Relaxed point defects in MnTi (Pm-3m)

Each is one defect in a periodic cell, named by the atoms that it adds and removes. Nearby atoms may have rearranged, and its site needn't be the most stable one. Unless it was free, the lattice is the bulk crystal's, which may come from another functional.

One interstitial H atom (HMn16Ti16, net moment 13.7 μB), relaxed in r2SCAN with the lattice free:
33
Lattice="6.0538 6.0734 0 0 0 12.0942 6.0538 0 18.1414" pbc="T T T"
Ti 4.569 4.553 1.53
Mn 3.031 3.023 3.033
Mn 6.058 6.071 3.027
Ti 4.569 4.555 4.536
Mn 3.044 3.038 6.057
Mn 6.058 5.944 6.057
Ti 4.569 4.555 7.578
Mn 3.031 0.012 9.08
Mn 3.031 3.023 9.08
Mn 6.058 6.071 9.087
Ti 4.561 1.518 10.58
Ti 4.569 4.553 10.583
Ti 7.546 4.553 10.583
Mn 6.058 3.164 12.104
Mn 9.072 6.07 12.104
Ti 4.561 1.518 13.628
Ti 7.546 4.553 13.625
Mn 3.031 0.012 15.127
Mn 6.058 3.038 15.134
Ti 4.563 1.518 16.618
Ti 7.546 4.555 16.63
Mn 6.058 0.02 18.151
Mn 6.058 3.016 18.151
Mn 9.072 3.038 18.151
Mn 9.097 6.07 18.151
Ti 4.563 1.518 19.684
Ti 7.553 1.518 19.684
Ti 7.546 4.555 19.672
Mn 6.058 3.038 21.168
Ti 7.555 1.518 22.674
H 6.058 1.518 24.198
Ti 7.555 1.518 25.722
Ti 7.553 1.518 28.713
